Relaxed structures: Fm-3m NiSi2(110) on F-43m GaN(110)

2 cells of NiSi2(110) on 3 of GaN(110), with [001] along [1-1-2]; the film is strained by +2.5% and +2.5% in the plane and −1.4% along its normal. The learned potential PET-MAD placed the film on the substrate, for up to three pairs of terminations. DFT then relaxed up to 6 Å on each side of the interface, with the rest of the substrate held and the rest of the film rigid, and the same atoms of each slab alone.

The interface (36 Ga, 36 N, 14 Ni and 28 Si atoms), relaxed in r2SCAN+rVV10:
114
Lattice="3.1795 4.4965 0 -6.359 4.4965 0 0 0 44.8" pbc="T T F"
N -3.177 3.362 7.142
N 0.003 3.362 7.142
N -3.177 7.858 7.142
Ga -1.588 2.466 7.37
Ga 1.592 2.466 7.37
Ga -1.588 6.962 7.37
Ga 0.002 0.015 8.7
Ga -3.177 4.512 8.7
Ga 0.002 4.512 8.7
N -4.768 5.612 8.74
N -1.588 5.612 8.74
N 1.591 5.612 8.74
N -3.179 3.382 10.325
N 0.001 3.382 10.325
N -3.179 7.878 10.325
Ga -1.589 2.258 10.352
Ga 1.591 2.258 10.352
Ga -1.589 6.754 10.352
Ga 0 0 11.918
N -1.59 1.124 11.918
Ga -3.179 4.497 11.918
Ga 0 4.497 11.918
N -4.769 5.621 11.918
N -1.59 5.621 11.918
Ga -1.59 2.248 13.507
Ga 1.59 2.248 13.507
N -3.179 3.372 13.507
N 0 3.372 13.507
Ga -1.59 6.745 13.507
N -3.179 7.869 13.507
Ga 0 0 15.097
N -1.59 1.124 15.097
Ga -3.179 4.497 15.097
Ga 0 4.497 15.097
N -4.769 5.621 15.097
N -1.59 5.621 15.097
Ga -1.59 2.248 16.687
Ga 1.59 2.248 16.687
N -3.179 3.372 16.687
N 0 3.372 16.687
Ga -1.59 6.745 16.687
N -3.179 7.869 16.687
Ga 0 0 18.277
N -1.59 1.124 18.277
Ga -3.179 4.497 18.277
Ga 0 4.497 18.277
N -4.769 5.621 18.277
N -1.59 5.621 18.277
N -3.182 3.364 19.841
Ga -1.595 2.245 19.854
Ga 1.594 2.253 19.873
N -0.004 3.363 19.86
Ga -1.588 6.742 19.86
N -3.173 7.874 19.876
Ga -3.185 4.5 21.41
Ga -0.009 4.486 21.439
N -1.6 5.613 21.439
N 1.585 5.598 21.44
Ga -6.347 4.511 21.458
N -4.755 5.638 21.483
N -3.21 3.323 22.92
Ga -1.616 2.248 22.987
N 0.023 3.297 23.009
Ga -1.628 6.743 23.048
Ga -4.705 6.743 23.097
N -3.188 7.948 23.089
N -1.614 5.523 24.506
Ga -3.092 4.297 24.578
Ga -0.021 4.432 24.551
Ga -0.032 0.096 24.693
N -1.712 1.245 24.689
N -4.632 5.574 24.714
Si -2.482 2.32 25.973
Si -4.247 6.068 26.398
Ni -1.624 6.059 26.458
Ni 1.348 3.644 26.725
Si -2.759 8.001 26.709
Si -0.833 3.848 26.79
Ni -4.899 4.817 28.326
Si -2.559 4.865 28.259
Si -0.944 7.072 28.34
Ni -1.821 2.543 28.366
Si 0.538 2.491 28.419
Si 2.203 4.845 28.388
Si -0.993 3.697 30.215
Si -4.145 5.94 30.211
Ni -1.796 5.926 30.214
Si 0.565 5.893 30.197
Si -2.583 8.169 30.186
Ni 1.398 3.665 30.258
Ni -1.799 2.548 32.081
Si 0.569 2.525 32.081
Ni -4.979 4.797 32.081
Si -2.611 4.774 32.081
Si 2.191 4.818 32.081
Si -0.988 7.066 32.081
Si -0.976 3.711 33.928
Ni 1.381 3.673 33.94
Ni -1.799 5.921 33.94
Si 0.558 5.88 33.929
Si -4.156 5.96 33.928
Si -2.621 8.129 33.929
Ni -1.8 2.549 35.69
Ni -4.98 4.798 35.69
Si 0.561 2.513 35.844
Si -2.619 4.761 35.844
Si 2.2 4.832 35.846
Si -0.98 7.08 35.846
Ni 1.379 3.673 37.586
Ni -1.801 5.921 37.586
Si -1.041 3.618 37.707
Si -4.22 5.866 37.707
Si 0.622 5.971 37.706
Si -2.558 8.219 37.706

The strained slab of Fm-3m NiSi2(110) alone (14 Ni and 28 Si atoms), relaxed in r2SCAN+rVV10:
42
Lattice="3.1795 4.4965 0 -6.359 4.4965 0 0 0 25.6" pbc="T T F"
Si -1.025 3.625 7.174
Si -4.205 5.873 7.174
Si 0.627 5.961 7.175
Si -2.552 8.209 7.175
Ni 1.391 3.669 7.279
Ni -1.789 5.917 7.279
Si 0.573 2.512 9.018
Si -2.606 4.76 9.018
Si 2.21 4.826 9.017
Si -0.97 7.074 9.017
Ni -1.788 2.545 9.177
Ni -4.968 4.793 9.177
Si -0.971 3.7 10.941
Ni 1.392 3.669 10.93
Si -4.151 5.948 10.941
Ni -1.788 5.917 10.931
Si 0.575 5.886 10.942
Si -2.604 8.134 10.942
Ni -1.788 2.545 12.802
Si 0.58 2.522 12.803
Ni -4.968 4.794 12.802
Si -2.599 4.771 12.803
Si 2.202 4.815 12.803
Si -0.977 7.063 12.803
Si -0.965 3.708 14.65
Si -4.145 5.957 14.65
Ni 1.392 3.67 14.662
Ni -1.788 5.918 14.662
Si 0.569 5.877 14.651
Si -2.61 8.126 14.651
Ni -1.789 2.546 16.411
Ni -4.968 4.795 16.411
Si 0.572 2.51 16.566
Si -2.607 4.758 16.566
Si 2.211 4.829 16.568
Si -0.968 7.077 16.568
Ni 1.39 3.67 18.308
Ni -1.79 5.918 18.308
Si -1.029 3.615 18.429
Si -4.209 5.863 18.429
Si 0.633 5.968 18.427
Si -2.547 8.216 18.427
